Relaxed structures from a DFT study of F on O's site in amorphous In-Ga oxide (In:Ga = 2:1)

They can include metastable forms and reference structures, such as a clean host or a free molecule. Learned potentials proposed many of the starting structures, and made any amorphous part.

A periodic cell (FGa24In48O107, charge +1), relaxed in r2SCAN:
180
Lattice="13.2815 0 0 0 13.2815 0 0 0 13.2815" pbc="T T T"
O 12.77 9.182 0.139
O 3.244 0.598 0.168
In 8.585 1.501 0.248
O 8.296 4.949 0.204
O 10.114 8.391 0.17
In 0.186 11.135 0.225
Ga 7.082 12.009 0.165
Ga 1.72 1.671 0.268
O 5.456 3.895 0.267
In 10.001 6.224 0.31
O 8.833 12.685 0.323
In 12.004 0.764 0.445
In 3.66 11.954 0.387
In 4.886 1.856 0.52
Ga 12.66 4.154 0.646
In 3.272 4.896 0.597
O 6.997 7.693 0.616
In 3.336 8.643 0.567
O 4.432 6.671 0.73
O 0.036 2.396 0.762
O 2.191 10.625 0.905
O 2.867 2.901 1.219
O 5.517 12.091 1.194
O 10.437 1.782 1.266
Ga 6.988 4.303 1.312
O 12.295 6.784 1.415
In 8.522 8.784 1.537
O 11.708 12.297 1.574
O 7.7 10.739 1.683
O 7.662 2.624 1.778
In 11.8 8.784 1.947
O 4.74 9.256 1.927
In 9.576 11.83 2.153
O 11.856 4.253 2.324
O 2.117 8.097 2.304
O 9.743 6.767 2.376
In 5.624 7.364 2.389
O 2.585 5.12 2.523
O 13.216 10.425 2.534
O 5.089 1.456 2.56
O 6.671 5.472 2.705
O 10.079 9.75 2.695
In 5.819 10.788 2.815
In 1.994 10.097 2.962
In 10.788 2.651 3.073
O 8.854 0.209 3.233
In 7.036 1.201 3.204
Ga 2.718 3.285 3.155
In 11.628 6.047 3.33
Ga 12.416 11.925 3.326
O 2.334 1.328 3.421
Ga 2.609 6.715 3.409
O 7.282 8.279 3.384
O 3.614 11.423 3.597
In 4.013 0.163 3.77
In 8.279 6.384 3.788
F 9.527 4.559 3.889
O 4.36 6.928 4.021
O 11.969 8.03 3.995
O 6.214 12.645 4.016
O 12.284 1.577 4.095
O 10.772 11.748 4.167
O 1.194 3.391 4.254
O 4.191 3.693 4.314
O 0.516 12.559 4.355
Ga 0.838 1.414 4.478
O 1.334 6.503 4.727
O 5.829 10.117 4.815
O 6.906 2.411 4.896
In 10.605 9.561 4.874
O 9.966 2.253 5.001
O 1.901 9.738 5.003
In 9.677 0.046 5.112
O 12.24 5.17 5.216
In 5.117 5.421 5.241
Ga 7.362 8.952 5.193
Ga 0.815 4.801 5.322
O 9.061 7.815 5.286
Ga 5.124 2.517 5.392
O 7.271 5.451 5.49
In 0.308 8.203 5.527
O 8.244 10.617 5.512
In 8.449 3.623 5.581
O 12.656 10.089 5.635
Ga 6.727 11.807 5.574
O 4.449 0.875 5.702
In 3.794 10.65 5.669
Ga 0.775 11.238 5.701
Ga 11.847 1.892 5.936
O 0.445 1.498 6.323
O 11.089 0.345 6.564
O 2.233 11.937 6.61
O 8.148 12.879 6.571
O 5.112 3.661 6.848
Ga 11.498 5.66 6.844
O 3.838 6.014 6.793
O 11.938 7.506 6.844
O 6.823 8.182 6.811
O 9.744 5.036 6.894
O 10.339 10.02 6.931
O 5.382 11.695 6.891
O 4.15 9.139 6.958
O 1.286 4.445 7.064
In 8.325 6.709 7.103
O 11.667 3.232 7.251
Ga 8.923 11.112 7.324
Ga 3.248 7.644 7.38
O 1.438 7.896 7.351
O 8.345 2.826 7.572
In 1.296 0.197 7.781
In 4.721 0.206 7.751
In 3.258 4.29 7.89
Ga 11.014 8.712 7.968
O 3.004 1.334 8.127
In 5.869 9.598 8.09
O 13.098 11.947 8.096
Ga 10.013 3.447 8.171
In 8.361 0.745 8.425
In 0.108 3.366 8.51
In 6.498 3.577 8.499
O 9.656 7.598 8.549
O 7.672 10.561 8.54
In 11.51 13.255 8.55
O 6.258 1.401 8.566
O 12.24 5.523 8.578
O 7.287 5.6 8.586
O 9.735 12.174 8.731
In 0.166 7.22 8.83
O 10.248 1.65 9.044
O 3.983 7.526 9.11
O 13.216 1.226 9.224
O 12.366 9.031 9.2
O 2.066 3.439 9.431
O 4.752 4.522 9.425
In 5.69 6.498 9.524
O 4.878 10.458 9.655
In 0.3 10.746 9.705
O 9.935 4.178 9.864
O 2.178 9.993 10
O 4.383 13.121 9.951
O 6.647 8.381 10.086
In 2.991 1.531 10.229
O 1.466 6.423 10.198
O 7.885 0.038 10.344
In 8.639 7.952 10.323
Ga 3.386 11.489 10.304
O 1.706 12.713 10.271
In 8.437 11.349 10.362
O 6.778 3.264 10.641
O 12.684 3.79 10.55
In 11.353 5.541 10.651
In 2.787 8.065 10.671
In 6.159 1.043 10.808
O 9.643 9.709 10.768
In 10.948 2.474 10.905
Ga 0.391 0.548 11.13
In 1.447 4.466 11.159
Ga 5.553 9.903 11.274
Ga 5.067 4.077 11.35
In 8.299 4.449 11.436
O 9.386 6.339 11.388
O 12.214 7.299 11.352
O 4.517 2.243 11.484
O 6.166 5.758 11.485
O 12.563 10.998 11.503
O 11.873 0.768 11.614
O 1.505 2.015 11.678
O 3.404 4.84 11.843
In 11.373 9.217 11.784
O 9.201 2.578 11.94
O 7.001 10.879 11.931
O 4.687 8.387 11.981
O 4.036 10.956 11.97
O 1.974 7.97 12.531
Ga 5.779 7.039 12.726
O 11.323 4.776 12.764
O 6.557 0.727 12.908
In 0.212 7.103 13.032
O 0.628 13.17 13.117
O 0.884 5.052 13.167

A periodic cell (FGa24In48O107, charge +1), relaxed in HSE06:
180
Lattice="13.2815 0 0 0 13.2815 0 0 0 13.2815" pbc="T T T"
O 12.735 9.201 0.148
O 3.239 0.613 0.202
O 8.275 4.917 0.175
O 10.089 8.363 0.185
In 0.191 11.127 0.209
Ga 7.075 12.026 0.161
In 8.605 1.504 0.256
Ga 1.724 1.697 0.262
O 5.439 3.875 0.282
In 9.926 6.224 0.3
O 8.82 12.7 0.345
In 3.643 11.971 0.382
In 12.009 0.77 0.451
In 4.9 1.839 0.524
Ga 12.66 4.174 0.641
In 3.318 4.882 0.607
O 7.026 7.678 0.602
In 3.341 8.63 0.595
O 0.03 2.406 0.736
O 4.446 6.676 0.724
O 2.196 10.633 0.908
O 2.859 2.91 1.235
O 5.502 12.067 1.174
O 10.446 1.768 1.304
Ga 6.982 4.286 1.306
O 12.422 6.835 1.488
In 8.511 8.809 1.533
O 11.696 12.313 1.582
O 7.7 10.75 1.686
O 7.633 2.595 1.755
O 4.788 9.244 1.9
In 11.814 8.789 1.967
In 9.573 11.837 2.159
O 11.882 4.263 2.329
O 2.168 8.128 2.34
O 9.787 6.722 2.378
In 5.647 7.355 2.38
O 2.606 5.132 2.515
O 13.224 10.434 2.53
O 5.097 1.424 2.553
O 6.707 5.482 2.674
O 10.086 9.754 2.684
In 5.809 10.793 2.809
In 1.993 10.12 2.965
In 10.826 2.669 3.085
In 7.035 1.193 3.211
Ga 2.732 3.3 3.165
O 8.831 0.179 3.257
In 11.671 6.062 3.32
Ga 12.413 11.927 3.316
Ga 2.628 6.718 3.415
O 7.302 8.268 3.37
O 2.354 1.344 3.459
O 3.61 11.43 3.614
In 4.018 0.164 3.783
In 8.301 6.381 3.775
F 9.5 4.525 3.877
O 4.388 6.905 4.008
O 11.963 8.046 4.017
O 6.206 12.638 4.017
O 12.312 1.618 4.116
O 10.774 11.745 4.169
O 1.228 3.411 4.283
O 4.221 3.706 4.304
O 0.509 12.559 4.342
Ga 0.858 1.441 4.502
O 1.345 6.517 4.728
O 5.824 10.11 4.799
O 6.91 2.411 4.888
In 10.621 9.569 4.868
O 9.975 2.245 4.993
O 1.91 9.746 4.999
In 9.683 0.047 5.113
O 12.252 5.184 5.215
Ga 7.361 8.947 5.184
Ga 0.823 4.82 5.337
In 5.123 5.426 5.256
O 9.049 7.802 5.278
Ga 5.133 2.527 5.387
O 7.274 5.438 5.468
In 0.315 8.211 5.532
O 8.225 10.612 5.522
In 8.452 3.61 5.575
O 12.671 10.091 5.649
Ga 6.717 11.796 5.569
O 4.457 0.891 5.701
In 3.797 10.643 5.686
Ga 0.788 11.241 5.672
Ga 11.858 1.887 5.949
O 0.451 1.482 6.337
O 11.095 0.341 6.557
O 2.216 11.931 6.62
O 8.161 12.874 6.568
Ga 11.497 5.655 6.844
O 3.845 6.015 6.801
O 11.95 7.492 6.839
O 6.821 8.181 6.799
O 5.099 3.657 6.852
O 9.746 5.031 6.892
O 10.331 10.004 6.914
O 5.366 11.713 6.874
O 4.158 9.14 6.983
O 1.285 4.447 7.077
In 8.309 6.7 7.084
O 11.671 3.227 7.261
O 1.446 7.877 7.345
Ga 8.92 11.103 7.316
Ga 3.256 7.643 7.397
O 8.345 2.827 7.565
In 4.717 0.221 7.74
In 1.284 0.183 7.801
In 3.255 4.295 7.892
Ga 11.013 8.694 7.944
O 2.988 1.318 8.135
In 5.883 9.568 8.116
Ga 10.01 3.448 8.164
O 13.085 11.957 8.154
In 8.351 0.737 8.409
In 0.107 3.366 8.525
In 6.491 3.573 8.491
O 7.25 5.589 8.543
O 9.636 7.605 8.518
O 7.665 10.563 8.532
In 11.496 13.25 8.54
O 6.259 1.405 8.555
O 12.23 5.528 8.586
O 9.734 12.16 8.726
In 0.17 7.205 8.807
O 10.234 1.636 9.031
O 3.952 7.49 9.138
O 13.197 1.234 9.226
O 12.368 9 9.17
O 2.058 3.457 9.435
O 4.747 4.509 9.42
In 5.68 6.482 9.522
O 4.862 10.443 9.657
In 0.267 10.708 9.708
O 9.953 4.161 9.866
O 4.389 13.123 9.924
O 6.651 8.343 10.031
O 2.158 10.005 10.006
In 2.992 1.529 10.224
O 1.43 6.462 10.233
O 7.865 0.021 10.311
In 8.634 7.938 10.292
In 8.426 11.339 10.344
Ga 3.37 11.508 10.28
O 1.719 12.74 10.267
O 6.783 3.272 10.632
O 12.676 3.796 10.561
In 11.352 5.536 10.676
In 2.773 8.091 10.685
In 6.157 1.034 10.793
O 9.608 9.692 10.794
In 10.956 2.446 10.873
Ga 0.395 0.55 11.134
In 1.446 4.492 11.157
Ga 5.058 4.071 11.337
Ga 5.513 9.962 11.3
In 8.318 4.413 11.422
O 9.357 6.321 11.36
O 12.171 7.308 11.384
O 4.527 2.231 11.461
O 6.122 5.764 11.484
O 12.55 10.964 11.499
O 11.883 0.776 11.627
O 1.516 2.003 11.673
In 11.333 9.212 11.817
O 3.393 4.805 11.861
O 6.991 10.9 11.923
O 9.24 2.567 11.952
O 4.694 8.424 11.994
O 4.016 11.013 11.952
O 1.974 7.994 12.55
Ga 5.782 7.064 12.717
O 11.311 4.837 12.798
O 6.557 0.724 12.891
In 0.204 7.119 13.026
O 0.861 5.069 13.141
O 0.617 13.155 13.115

A periodic cell (FGa24In48O107, charge -1), relaxed in r2SCAN:
180
Lattice="13.2815 0 0 0 13.2815 0 0 0 13.2815" pbc="T T T"
In 8.551 1.239 0.01
O 8.749 12.457 0.109
O 5.577 3.848 0.231
In 10.038 6.192 0.201
Ga 6.981 11.847 0.166
O 0.703 13.119 0.162
O 8.465 4.761 0.26
O 12.464 9.051 0.287
O 3.239 0.666 0.404
Ga 1.761 1.812 0.435
In 0.034 11.003 0.449
In 3.538 11.984 0.364
In 4.92 1.872 0.541
Ga 12.576 4.348 0.648
In 3.108 5.017 0.637
O 6.947 7.59 0.583
In 3.275 8.698 0.71
O 4.365 6.691 0.777
In 12.167 0.827 0.899
O 0.102 2.588 0.875
O 12.119 6.477 1.017
O 2.158 10.631 1.011
O 10.292 1.55 1.113
O 5.426 12.063 1.184
O 2.93 3.03 1.324
Ga 7.033 4.313 1.296
In 8.496 8.758 1.362
O 11.59 12.104 1.376
O 7.595 10.654 1.625
O 7.806 2.607 1.793
O 4.82 9.2 1.933
In 9.582 11.683 1.954
O 9.637 7.055 2.091
In 11.663 8.281 2.142
O 11.497 4.129 2.192
In 5.707 7.316 2.397
In 9.802 2.933 2.492
O 2.127 8.215 2.464
O 10.085 9.699 2.512
O 5.191 1.531 2.579
O 2.614 5.276 2.595
O 13.173 10.441 2.567
O 6.834 5.468 2.702
In 5.777 10.777 2.833
O 12.648 0.628 3.08
In 1.873 10.237 3.136
O 8.733 13.189 3.104
Ga 2.678 3.415 3.223
In 7.114 1.196 3.294
Ga 12.399 12.004 3.257
O 7.3 8.295 3.416
O 2.364 1.429 3.468
Ga 2.733 6.853 3.512
O 3.617 11.461 3.639
In 4.068 0.208 3.717
In 8.472 6.528 3.764
F 9.539 4.704 3.938
O 6.163 12.671 4.031
In 12.273 3.795 4.051
O 4.504 6.95 4.074
O 12.001 8.146 4.147
Ga 0.834 0.778 4.217
O 1.1 3.789 4.158
O 10.845 11.689 4.234
O 9.434 2.186 4.437
O 0.73 12.184 4.428
O 4.063 3.8 4.454
O 5.829 10.128 4.842
In 9.705 0.082 4.927
O 6.765 2.5 4.88
O 1.687 6.701 5.007
In 10.725 9.617 4.952
Ga 7.396 8.962 5.204
O 1.949 9.703 5.159
O 9.101 7.871 5.334
Ga 5.02 2.557 5.416
In 5.195 5.486 5.37
In 8.378 3.653 5.549
Ga 1.139 5.038 5.526
O 12.576 5.424 5.458
O 7.334 5.525 5.503
O 8.233 10.644 5.516
Ga 6.747 11.838 5.564
O 4.371 0.898 5.699
In 0.255 8.138 5.661
In 3.829 10.635 5.7
O 0.487 1.337 5.946
Ga 12.032 2.109 5.888
O 12.706 10.028 5.995
Ga 0.843 11.117 5.991
O 11.034 0.657 6.388
O 8.175 12.955 6.469
O 2.346 11.934 6.776
O 5.167 3.665 6.895
O 9.81 5.075 6.928
O 3.894 6.016 6.915
O 6.875 8.218 6.855
O 5.405 11.72 6.895
Ga 11.553 5.729 6.951
O 4.159 9.12 7.021
O 10.277 10.02 6.992
O 1.488 4.269 7.115
O 11.888 7.578 7.079
In 8.41 6.764 7.188
O 11.733 3.318 7.31
Ga 8.915 11.189 7.288
O 8.4 2.827 7.529
Ga 3.239 7.637 7.485
O 1.421 7.832 7.529
In 1.348 0.347 7.616
In 4.7 0.226 7.729
In 3.373 4.227 7.998
In 5.91 9.668 8.049
O 13.171 12.034 8.038
O 3.044 1.446 8.144
Ga 10.07 3.417 8.176
Ga 10.926 8.813 8.16
In 11.565 0.101 8.349
In 8.403 0.761 8.395
O 6.276 1.393 8.548
In 6.556 3.577 8.527
O 7.635 10.729 8.522
In 0.155 3.464 8.588
O 7.274 5.592 8.553
O 9.771 12.297 8.613
O 12.368 5.543 8.654
O 9.608 7.65 8.764
O 13.254 1.364 8.859
In 0.088 7.369 9.042
O 10.306 1.656 9.076
O 3.977 7.484 9.221
O 12.352 9.23 9.309
O 4.819 4.519 9.492
O 2.117 3.465 9.553
In 5.753 6.526 9.572
O 4.896 10.389 9.665
In 0.329 10.926 9.752
O 9.973 4.111 9.861
O 4.323 13.102 9.899
O 2.185 10.058 9.967
O 7.886 0.081 10.34
In 2.886 1.506 10.27
O 6.725 8.374 10.26
Ga 3.446 11.454 10.299
O 1.39 6.539 10.446
In 8.449 11.416 10.358
O 9.78 9.879 10.509
O 1.639 12.761 10.454
O 12.757 3.789 10.592
In 11.333 5.496 10.61
O 6.782 3.221 10.661
In 8.733 8.04 10.717
In 2.79 8.154 10.748
In 6.115 1.033 10.769
In 11.074 2.442 11.014
In 1.462 4.49 11.224
O 12.118 7.344 11.202
Ga 5.597 9.798 11.252
Ga 5.083 4.056 11.404
O 9.362 6.167 11.365
O 4.486 2.208 11.484
In 8.355 4.319 11.455
O 6.15 5.736 11.528
Ga 0.474 0.361 11.621
O 12.709 10.987 11.644
In 11.359 9.329 11.747
O 12.002 0.807 11.845
O 1.526 1.97 11.83
O 9.195 2.431 11.821
O 3.426 4.824 11.915
O 7.003 10.806 11.888
O 4.614 8.393 12.022
O 4.076 10.996 11.977
O 11.258 4.555 12.62
O 1.885 8.223 12.597
Ga 5.669 7.014 12.733
O 9.66 8.374 12.831
O 6.506 0.701 12.883
In 0.167 7.179 12.852
O 0.912 5.137 13.185

A periodic cell (FGa24In48O107, charge -1), relaxed in HSE06:
180
Lattice="13.2815 0 0 0 13.2815 0 0 0 13.2815" pbc="T T T"
In 8.564 1.251 0.024
O 0.689 13.08 0.145
O 5.61 3.812 0.215
O 8.443 4.789 0.216
In 10.018 6.194 0.191
Ga 6.986 11.844 0.165
O 8.737 12.479 0.151
In 3.537 11.992 0.341
O 3.238 0.67 0.44
Ga 1.783 1.842 0.417
O 12.447 9.039 0.355
In 4.931 1.862 0.535
In 0.021 10.998 0.46
Ga 12.562 4.333 0.643
In 3.069 5.036 0.636
O 6.918 7.633 0.591
In 3.28 8.686 0.695
O 0.108 2.578 0.828
O 4.362 6.682 0.774
In 12.181 0.822 0.88
O 2.185 10.609 0.964
O 10.311 1.547 1.114
O 12.092 6.454 1.053
O 5.421 12.046 1.161
O 2.933 3.048 1.326
Ga 7.051 4.307 1.284
In 8.479 8.761 1.377
O 11.577 12.121 1.39
O 7.592 10.656 1.631
O 7.846 2.617 1.809
O 4.79 9.198 1.956
In 9.58 11.698 1.971
O 9.613 7.052 2.096
O 11.522 4.077 2.209
In 11.58 8.229 2.155
In 5.694 7.319 2.394
O 2.128 8.209 2.443
In 9.837 2.881 2.536
O 10.067 9.711 2.52
O 5.212 1.512 2.561
O 2.597 5.277 2.592
O 13.241 10.536 2.558
O 6.836 5.482 2.666
In 5.766 10.78 2.819
O 12.69 0.665 3.061
In 1.918 10.229 3.087
O 8.747 13.209 3.129
Ga 2.693 3.424 3.231
In 7.117 1.2 3.296
Ga 12.422 12.057 3.251
O 7.282 8.286 3.419
O 2.39 1.45 3.504
Ga 2.72 6.854 3.503
O 3.614 11.49 3.637
In 4.083 0.226 3.725
In 8.441 6.518 3.763
F 9.503 4.693 3.921
O 6.171 12.674 4.021
In 12.303 3.765 4.06
O 4.49 6.927 4.058
O 12.009 8.206 4.135
Ga 0.849 0.812 4.237
O 1.122 3.793 4.181
O 10.868 11.721 4.233
O 4.095 3.803 4.445
O 0.718 12.233 4.45
O 9.453 2.19 4.477
O 5.824 10.144 4.827
O 6.773 2.492 4.885
In 10.771 9.675 4.943
In 9.707 0.089 4.952
O 1.654 6.704 4.982
O 1.966 9.713 5.104
Ga 7.394 8.961 5.201
O 9.063 7.837 5.334
Ga 5.032 2.566 5.432
In 5.178 5.489 5.369
Ga 1.125 5.048 5.538
O 12.563 5.4 5.455
O 7.302 5.502 5.495
O 8.219 10.643 5.524
In 8.369 3.652 5.557
Ga 6.742 11.839 5.552
O 4.397 0.903 5.704
In 0.258 8.147 5.65
In 3.83 10.648 5.684
Ga 12.04 2.104 5.92
Ga 0.875 11.105 5.928
O 0.494 1.341 5.973
O 12.735 10.033 6.01
O 11.045 0.648 6.401
O 8.179 12.949 6.472
O 2.322 11.909 6.784
O 5.137 3.667 6.915
O 9.795 5.077 6.935
Ga 11.543 5.711 6.948
O 3.885 6.035 6.904
O 6.858 8.238 6.854
O 5.401 11.734 6.885
O 11.897 7.559 7.042
O 4.151 9.142 7.006
O 10.284 10.022 6.965
O 1.482 4.314 7.141
In 8.386 6.771 7.174
O 11.727 3.331 7.326
Ga 8.91 11.176 7.285
O 8.388 2.837 7.538
Ga 3.249 7.658 7.488
O 1.432 7.845 7.501
In 1.31 0.304 7.642
In 4.698 0.235 7.736
In 3.366 4.284 8.019
In 5.892 9.696 8.025
Ga 10.942 8.794 8.113
O 13.131 12.036 8.136
O 3.007 1.379 8.155
Ga 10.06 3.421 8.18
In 11.543 0.094 8.366
In 8.389 0.759 8.388
O 6.27 1.404 8.547
In 6.541 3.591 8.53
O 7.246 5.609 8.533
O 7.638 10.699 8.519
In 0.161 3.457 8.591
O 9.753 12.285 8.611
O 12.347 5.563 8.663
O 9.588 7.684 8.726
O 13.227 1.375 8.842
In 0.105 7.357 8.998
O 10.283 1.647 9.068
O 3.995 7.5 9.218
O 12.354 9.184 9.28
O 4.817 4.532 9.503
O 2.125 3.465 9.55
In 5.758 6.535 9.591
O 4.891 10.38 9.657
In 0.311 10.879 9.783
O 10.01 4.096 9.873
O 4.334 13.1 9.895
O 2.177 10.042 9.993
O 7.865 0.059 10.31
In 2.906 1.507 10.259
O 6.731 8.358 10.313
In 8.439 11.4 10.341
Ga 3.437 11.457 10.293
O 1.433 6.53 10.351
O 1.646 12.73 10.456
O 12.773 3.797 10.592
In 11.358 5.496 10.628
O 9.762 9.872 10.584
O 6.803 3.244 10.65
In 8.739 8.031 10.684
In 2.787 8.146 10.743
In 6.128 1.04 10.765
In 11.089 2.422 10.985
In 1.47 4.538 11.195
Ga 5.594 9.809 11.249
O 9.373 6.17 11.329
O 12.145 7.334 11.257
Ga 5.092 4.059 11.421
In 8.396 4.298 11.441
O 4.506 2.204 11.463
O 6.11 5.751 11.536
Ga 0.5 0.348 11.62
O 12.699 10.905 11.667
O 12.028 0.805 11.817
O 1.557 1.931 11.819
O 9.228 2.419 11.829
In 11.338 9.286 11.803
O 3.412 4.785 11.937
O 6.999 10.824 11.879
O 4.599 8.414 12.029
O 4.088 11.023 11.961
O 11.248 4.571 12.625
O 1.904 8.118 12.603
Ga 5.662 7.035 12.734
O 6.522 0.723 12.876
In 0.144 7.189 12.931
O 9.662 8.336 12.868
O 0.89 5.142 13.168

A periodic cell (Ga24In48O108), relaxed in r2SCAN:
180
Lattice="13.2815 0 0 0 13.2815 0 0 0 13.2815" pbc="T T T"
O 0.694 13.164 0.072
O 3.287 0.588 0.187
In 8.553 1.418 0.161
O 8.314 4.879 0.216
In 9.991 6.218 0.241
O 12.603 9.176 0.159
Ga 7.1 11.835 0.196
Ga 1.782 1.702 0.302
In 0.124 11.111 0.312
O 8.77 12.62 0.3
O 5.488 3.872 0.375
In 3.661 11.928 0.353
In 4.897 1.862 0.503
In 3.33 4.88 0.618
O 6.917 7.678 0.616
In 3.263 8.623 0.597
O 0.128 2.483 0.74
Ga 12.676 4.183 0.669
O 4.377 6.686 0.739
In 12.12 0.818 0.839
O 2.189 10.617 0.916
O 10.386 1.824 1.095
O 2.93 2.905 1.226
O 5.534 12.05 1.173
Ga 7.019 4.295 1.368
O 12.187 6.8 1.412
O 11.634 12.098 1.376
In 8.559 8.691 1.46
O 7.704 10.638 1.679
O 7.926 2.682 1.913
O 4.68 9.243 1.956
In 11.975 8.789 2.119
In 9.622 11.727 2.079
O 9.617 6.869 2.236
O 11.758 4.217 2.285
O 2.03 8.11 2.338
In 5.608 7.36 2.393
O 5.183 1.474 2.547
O 2.583 5.128 2.523
O 10.126 9.669 2.607
O 13.246 10.488 2.557
O 6.631 5.467 2.73
In 10.131 2.96 2.751
In 5.821 10.74 2.817
O 12.531 0.779 3.033
In 1.999 10.142 3.007
Ga 2.701 3.291 3.15
O 8.893 0.143 3.153
In 7.099 1.168 3.204
Ga 12.456 12.134 3.271
O 2.396 1.323 3.358
In 11.423 5.955 3.368
Ga 2.58 6.719 3.421
O 7.262 8.265 3.403
O 3.648 11.428 3.601
In 4.065 0.17 3.724
In 8.262 6.376 3.8
O 9.544 4.684 3.911
O 1.03 3.348 4.02
O 4.331 6.945 4.023
O 6.245 12.622 3.976
Ga 0.71 1.275 4.079
O 11.937 7.922 4.071
O 10.832 11.688 4.135
O 4.171 3.702 4.309
O 0.647 12.39 4.413
O 10.228 2.222 4.789
O 1.355 6.431 4.769
O 5.846 10.117 4.836
O 7.015 2.451 4.862
In 10.634 9.543 4.912
O 1.928 9.67 5.035
In 9.732 13.28 5.017
Ga 0.776 4.692 5.236
Ga 7.395 8.943 5.19
Ga 5.21 2.55 5.319
O 12.247 5.199 5.259
In 5.111 5.457 5.257
O 9.081 7.844 5.307
In 8.555 3.742 5.535
O 8.275 10.619 5.486
O 4.532 0.902 5.636
O 7.235 5.515 5.553
In 0.303 8.084 5.61
Ga 6.753 11.814 5.55
O 12.674 9.961 5.71
In 3.789 10.649 5.656
Ga 0.782 11.126 5.764
O 0.216 1.516 5.861
Ga 11.717 2.012 5.964
O 11.024 0.415 6.536
O 8.163 12.9 6.492
O 2.256 11.923 6.643
O 5.121 3.659 6.799
O 3.812 6.011 6.807
O 6.848 8.222 6.841
O 1.31 4.25 6.945
Ga 11.514 5.658 6.899
O 5.383 11.716 6.863
O 9.74 5.107 6.978
O 11.912 7.513 6.992
O 4.125 9.14 6.957
O 10.342 10.016 6.971
In 8.369 6.784 7.205
O 11.611 3.324 7.253
Ga 8.937 11.132 7.299
In 1.206 0.346 7.425
Ga 3.256 7.635 7.436
O 1.436 7.852 7.436
O 8.381 2.826 7.486
In 4.674 0.248 7.678
In 3.246 4.243 7.843
O 2.933 1.376 8.008
In 5.864 9.699 7.979
O 13.129 11.988 7.991
Ga 10.965 8.755 8.104
Ga 9.991 3.441 8.215
In 8.359 0.75 8.371
In 6.504 3.598 8.423
In 11.534 0.006 8.501
O 6.243 1.414 8.498
In 0.091 3.443 8.531
O 7.657 10.617 8.501
O 12.322 5.5 8.614
O 7.293 5.589 8.588
O 9.618 7.668 8.748
O 9.728 12.233 8.677
O 13.209 1.338 8.817
In 0.124 7.289 8.95
O 10.248 1.64 9.065
O 4.049 7.562 9.145
O 4.746 4.564 9.349
O 12.387 9.153 9.274
O 2.063 3.469 9.443
In 5.767 6.544 9.557
O 4.996 10.4 9.665
In 0.414 10.899 9.665
O 4.301 13.097 9.826
O 9.96 4.118 9.895
O 2.257 10.029 9.935
In 2.836 1.463 10.144
O 1.497 6.434 10.223
O 7.821 0.048 10.289
Ga 3.514 11.428 10.264
In 8.428 11.387 10.323
O 6.758 8.322 10.395
O 1.617 12.747 10.392
O 6.735 3.255 10.569
O 12.697 3.758 10.592
O 9.79 9.87 10.595
In 11.349 5.492 10.657
In 8.776 8.044 10.735
In 2.794 8.078 10.69
In 6.117 1.079 10.754
In 10.985 2.402 10.971
Ga 4.986 4.055 11.196
In 1.436 4.461 11.192
O 12.215 7.303 11.273
Ga 5.645 9.778 11.27
O 4.439 2.227 11.362
In 8.261 4.378 11.433
O 9.381 6.178 11.364
Ga 0.424 0.367 11.496
O 6.1 5.693 11.502
O 12.731 11.054 11.519
O 1.499 1.961 11.711
In 11.471 9.312 11.652
O 11.942 0.765 11.764
O 9.147 2.506 11.855
O 3.396 4.808 11.86
O 7.067 10.803 11.924
O 4.146 10.969 11.944
O 4.61 8.365 12.003
O 1.858 8.106 12.516
Ga 5.725 7.01 12.713
O 11.353 4.781 12.761
O 6.54 0.831 12.871
In 0.143 7.121 13.027
O 9.752 8.332 12.954
O 0.886 5.115 13.184
